Relaxed surfaces of Mg2GeO4 (Pnma)

Miller indices refer to the conventional cell with roughly a = 10.3 Å, b = 6.0 Å, c = 4.9 Å. A slab's termination, or an adsorbate's site, needn't be the most stable one. Unless it was free, the lattice is the bulk crystal's, which may come from another functional.

A (100) slab (4 Ge, 8 Mg and 16 O atoms), relaxed in r2SCAN:
28
Lattice="4.9132 0 0 0 6.0235 0 0 0 24.0838" pbc="T T F"
Mg 4.756 4.518 7.581
O 3.805 0.082 7.75
O 3.805 2.93 7.75
Ge 4.555 1.506 8.434
O 1.351 1.506 8.605
O 1.194 4.518 8.916
Mg 2.447 0.04 9.454
Mg 2.447 2.972 9.454
O 3.759 1.506 10.051
O 3.531 4.518 10.384
Ge 0.342 4.518 10.523
O 1.178 3.139 11.213
O 1.178 5.896 11.213
Mg 0.044 1.506 11.741
Mg 2.501 4.518 12.343
O 3.634 0.127 12.871
O 3.634 2.884 12.871
Ge 2.798 1.506 13.561
O 1.074 1.506 13.7
O 1.302 4.518 14.032
Mg 4.904 3.051 14.629
Mg 4.904 5.984 14.629
O 3.65 1.506 15.168
O 3.807 4.518 15.479
Ge 2.099 4.518 15.65
O 1.348 3.093 16.334
O 1.348 5.942 16.334
Mg 2.299 1.506 16.503

A (121) slab (20 Ge, 40 Mg and 80 O atoms), relaxed in r2SCAN:
140
Lattice="11.4048 0 0 -4.2332 10.7201 0 0 0 26.912" pbc="T T F"
O 1.185 6.386 7.197
O 10.543 1.795 7.466
O -3.032 10.255 7.469
O 7.878 0.037 7.739
O -1.34 4.974 7.772
O 6.208 5.369 7.974
Mg 8.149 4.749 8.135
O 7.557 2.946 8.173
Ge 0.17 0.636 8.265
Mg 2.468 5.374 8.279
Ge -0.121 6.13 8.274
O 5.739 8.343 8.401
Mg 3.729 8.817 8.408
Mg 8.882 1.611 8.542
Mg -0.19 3.394 8.464
Mg 5.748 3.449 8.48
Mg -2.121 8.964 8.492
Ge 6.423 0.329 8.619
O 5.118 1.479 8.773
O 3.565 3.746 8.823
Ge 5.487 6.682 8.83
O 3.676 6.758 8.84
O 1.737 9.389 8.898
O 1.177 1.9 9.148
O -0.887 7.495 9.136
Mg 3.102 1.499 9.206
O 0.802 4.979 9.398
O 10.596 0.179 9.707
O -1.115 10.274 9.724
O 10.017 2.916 10.026
O 8.27 5.351 10.062
O 7.379 0.97 10.237
O -3.225 8.651 10.206
Mg 0.451 8.848 10.333
Mg 6.156 8.986 10.351
O 4.035 9.001 10.5
O 5.646 3.739 10.571
Ge 3.881 3.819 10.569
O 5.669 6.706 10.612
Mg -0.009 1.67 10.891
Ge 9.302 4.203 10.92
Mg -2.127 7.001 10.859
Mg 3.645 7.069 10.938
Mg 5.587 1.72 10.996
O 3.573 2.159 11.134
Ge -2.177 9.809 11.056
O 1.466 7.336 11.308
Ge 3.146 10.236 11.294
O 3.136 5.119 11.428
Mg 0.986 5.151 11.45
Mg 6.697 5.234 11.54
O 1.372 10.311 11.503
O -1.018 5.408 11.68
O 1.325 0.393 11.926
O -1.15 8.626 11.866
O 0.953 3.189 12.139
O 8.3 3.794 12.314
O 8.003 6.648 12.505
O 6.235 9.072 12.483
O 10.248 1.615 12.733
Mg 2.535 1.82 12.938
O 6.114 1.975 12.948
Ge 1.764 7.437 13.043
O 3.552 7.448 13.025
O 3.604 10.542 12.969
Mg 8.257 1.91 13.073
O 5.667 4.929 13.307
Ge 7.234 7.927 13.387
Mg 0 0 13.456
Mg 5.702 0 13.456
Ge -0.063 2.793 13.525
Mg -2.117 5.36 13.456
Mg 3.586 5.36 13.456
O 1.505 5.791 13.605
Mg -1.085 8.81 13.839
O 3.568 0.178 13.943
O 3.619 3.273 13.887
Ge 5.407 3.283 13.869
O 1.057 8.745 13.964
Mg 4.636 8.9 13.974
O -3.077 9.105 14.179
O 0.936 1.648 14.429
O -0.831 4.072 14.407
O -1.128 6.926 14.598
O 6.219 7.531 14.773
O 8.321 2.094 15.046
O 5.847 10.327 14.986
O 8.189 5.312 15.232
O 5.8 0.409 15.409
Mg 0.475 5.486 15.372
O 4.035 5.601 15.484
Mg 6.186 5.57 15.462
Ge 4.025 0.484 15.618
O 5.706 3.384 15.604
O 3.599 8.561 15.778
Ge 9.349 0.911 15.856
Mg 1.584 9 15.916
Mg 3.526 3.651 15.974
Ge -2.13 6.517 15.992
Mg 7.18 9.05 16.021
Mg 9.299 3.719 16.053
O 1.502 4.014 16.3
Ge 3.291 6.901 16.343
O 1.525 6.981 16.341
O 3.137 1.719 16.412
Mg 1.016 1.734 16.561
Mg 6.721 1.872 16.579
O 10.397 2.069 16.706
O -0.207 9.75 16.675
O -1.099 5.369 16.85
O -2.846 7.804 16.886
O 8.286 0.446 17.188
O -3.425 10.541 17.205
O 6.37 5.741 17.514
Mg 4.07 9.221 17.706
O 8.059 3.225 17.776
O 5.995 8.82 17.764
O 5.434 1.331 18.014
Ge 1.684 4.038 18.082
O 3.495 3.962 18.072
O 3.607 6.974 18.089
O 2.054 9.241 18.139
Ge 0.748 10.391 18.293
Mg 9.293 1.756 18.42
Mg 1.424 7.271 18.432
Mg 7.361 7.326 18.448
Mg -1.711 9.109 18.37
Mg 3.442 1.903 18.504
O 1.433 2.377 18.511
Ge 7.292 4.59 18.638
Mg 4.704 5.346 18.633
Ge 7.002 10.084 18.647
O -0.386 7.774 18.739
Mg -0.977 5.971 18.777
O 0.964 5.351 18.938
O 8.511 5.746 19.14
O -0.707 10.683 19.173
O 10.203 0.465 19.443
O -3.372 8.925 19.446
O 5.987 4.334 19.715

A (201) slab (12 Ge, 24 Mg and 48 O atoms), relaxed in r2SCAN with the first 34 atoms held:
84
Lattice="6.0235 0 0 0 14.2299 0 0 0 25.7253" pbc="T T F"
Mg 1.506 3.391 10.878
O 4.518 1.402 10.986
Mg 0 0 11.086
Mg 3.012 0 11.086
O 1.506 12.828 11.186
Mg 4.518 10.839 11.294
O 1.506 5.454 11.458
O 4.518 5.891 11.474
O 4.518 12.865 11.622
Ge 4.518 7.602 11.988
Ge 1.506 11.61 12.418
O 0.127 10.514 12.523
O 2.885 10.514 12.523
O 0.127 3.29 12.638
O 2.885 3.29 12.638
Mg 1.506 8.761 12.706
Mg 0 5.419 12.863
Mg 3.012 5.419 12.863
Mg 4.518 2.076 13.02
O 3.138 7.547 13.088
O 5.897 7.547 13.088
O 3.138 0.323 13.202
O 5.897 0.323 13.202
Ge 4.518 13.457 13.307
Ge 1.506 3.235 13.737
O 1.506 12.202 14.103
O 1.506 4.946 14.251
O 4.518 5.383 14.267
Mg 1.506 14.228 14.432
O 4.518 12.239 14.539
Mg 0 10.837 14.639
Mg 3.012 10.837 14.639
O 1.506 9.436 14.74
Mg 4.518 7.446 14.847
O 4.517 12.253 7.196
O 4.518 4.525 7.351
O 1.506 2.116 7.594
Mg 3.125 3.293 7.622
Mg 5.911 3.293 7.624
O 4.516 9.222 7.982
Mg 4.517 14.007 7.989
O 4.518 1.827 8.113
Ge 4.515 10.947 8.29
Ge 1.506 0.862 8.842
O 0.198 13.907 8.946
O 2.814 13.908 8.946
Mg 4.516 5.555 9.149
O 0.068 6.753 9.156
O 2.94 6.752 9.155
Mg 1.503 12.143 9.281
Mg 3.108 8.774 9.369
Mg 5.922 8.775 9.372
O 3.096 10.933 9.432
O 5.932 10.934 9.435
O 3.095 3.622 9.63
O 5.939 3.623 9.632
Ge 4.517 2.617 9.775
Ge 1.504 6.634 10.137
O 1.505 1.358 10.55
O 1.505 8.404 10.619
O 4.513 8.853 10.791
O 1.584 2.003 14.936
O 4.608 2.483 15.145
O 4.593 9.53 15.204
Ge 4.589 4.27 15.638
O 0.119 6.998 15.912
Ge 1.329 8.217 16.048
O 0.309 0.013 16.231
Mg 1.547 5.435 16.17
O 2.778 7.281 16.209
Mg 3.006 2.143 16.345
O 3.114 14.166 16.313
Mg 0.219 2.142 16.39
Mg 4.773 13.12 16.376
O 3.095 4.169 16.535
O 0.037 4.144 16.574
O 5.818 11.471 16.71
Ge 4.89 9.953 16.908
O 3.307 10.399 17.427
Ge 1.689 14.166 17.427
O 0.456 9.192 17.463
O 1.657 1.653 17.761
Mg 1.492 11.025 17.821
O 1.676 12.821 18.464
